Relaxed surfaces of Sc2PdGe (P21/m)

Miller indices refer to the conventional cell with roughly a = 5.5 Å, b = 4.2 Å, c = 7.1 Å, beta = 110.3°. A slab's termination, or an adsorbate's site, needn't be the most stable one. Unless it was free, the lattice is the bulk crystal's, which may come from another functional.

A (100) slab (4 Ge, 4 Pd and 8 Sc atoms), relaxed in RPBE:
16
Lattice="4.2494 0 0 0 7.1983 0 0 0 23.1404" pbc="T T F"
Sc 1.062 2.561 7.6
Sc 1.062 6.342 7.635
Ge 3.187 4.439 7.895
Pd 3.187 0.872 8.243
Pd 1.062 4.436 9.74
Ge 1.062 0.877 9.938
Sc 3.187 6.177 10.402
Sc 3.187 2.748 10.463
Sc 1.062 1.021 12.739
Sc 1.062 4.45 12.678
Ge 3.187 6.321 13.202
Pd 3.187 2.762 13.401
Pd 1.062 6.326 14.897
Ge 1.062 2.759 15.246
Sc 3.187 0.856 15.505
Sc 3.187 4.638 15.541

A (100) slab (8 Ge, 8 Pd and 16 Sc atoms), relaxed in RPBE with the first 16 atoms held:
32
Lattice="4.2494 7.1983 0 -4.2494 7.1983 0 0 0 23.1404" pbc="T T F"
Sc 1.062 2.561 6.35
Sc 1.062 9.759 6.35
Sc -3.187 6.342 6.385
Sc 1.062 6.342 6.385
Ge -1.062 4.439 6.645
Ge -1.062 11.637 6.645
Pd -1.062 8.07 6.993
Pd 3.187 8.07 6.993
Pd 1.062 4.436 8.49
Pd 1.062 11.634 8.49
Ge -3.187 8.075 8.688
Ge 1.062 8.075 8.688
Sc -1.062 2.748 9.213
Sc -1.062 6.177 9.152
Sc 3.187 6.177 9.152
Sc -1.062 9.947 9.213
Sc 1.062 4.457 11.422
Sc 1.062 11.656 11.422
Sc -3.187 8.229 11.487
Sc 1.062 8.23 11.487
Ge -1.062 6.329 11.949
Ge 3.187 6.329 11.949
Pd -1.062 2.775 12.149
Pd -1.062 9.973 12.149
Pd -3.187 6.334 13.643
Pd 1.062 6.334 13.642
Ge 1.062 2.776 13.995
Ge 1.062 9.975 13.995
Sc -1.062 4.652 14.291
Sc -1.062 8.068 14.25
Sc 3.187 8.068 14.25
Sc -1.063 11.85 14.291

A (100) slab with O added as an adsorbate (8 Ge, 1 O, 8 Pd and 16 Sc atoms), relaxed in RPBE with the first 16 atoms held:
33
Lattice="4.2494 7.1983 0 -4.2494 7.1983 0 0 0 23.1404" pbc="T T F"
Sc 1.062 2.561 6.35
Sc 1.062 9.759 6.35
Sc -3.187 6.342 6.385
Sc 1.062 6.342 6.385
Ge -1.062 4.439 6.645
Ge -1.062 11.637 6.645
Pd -1.062 8.07 6.993
Pd 3.187 8.07 6.993
Pd 1.062 4.436 8.49
Pd 1.062 11.634 8.49
Ge -3.187 8.075 8.688
Ge 1.062 8.075 8.688
Sc -1.062 2.748 9.213
Sc -1.062 6.177 9.152
Sc 3.187 6.177 9.152
Sc -1.062 9.947 9.213
Sc 1.066 4.42 11.421
Sc 1.035 11.649 11.419
Sc -3.208 8.23 11.489
Sc 1.058 8.259 11.483
Ge -1.094 6.323 11.971
Ge 3.22 6.336 11.952
Pd -1.084 2.828 12.137
Pd -1.085 9.902 12.143
Pd 1.101 6.325 13.518
Pd -3.358 6.321 13.644
Ge 1.027 2.684 13.988
Ge 1.032 10.034 13.984
Sc 3.067 8.133 14.211
Sc -1.181 11.762 14.24
Sc -1.066 7.948 14.441
Sc -1.061 4.747 14.473
O -1.722 6.355 15.353
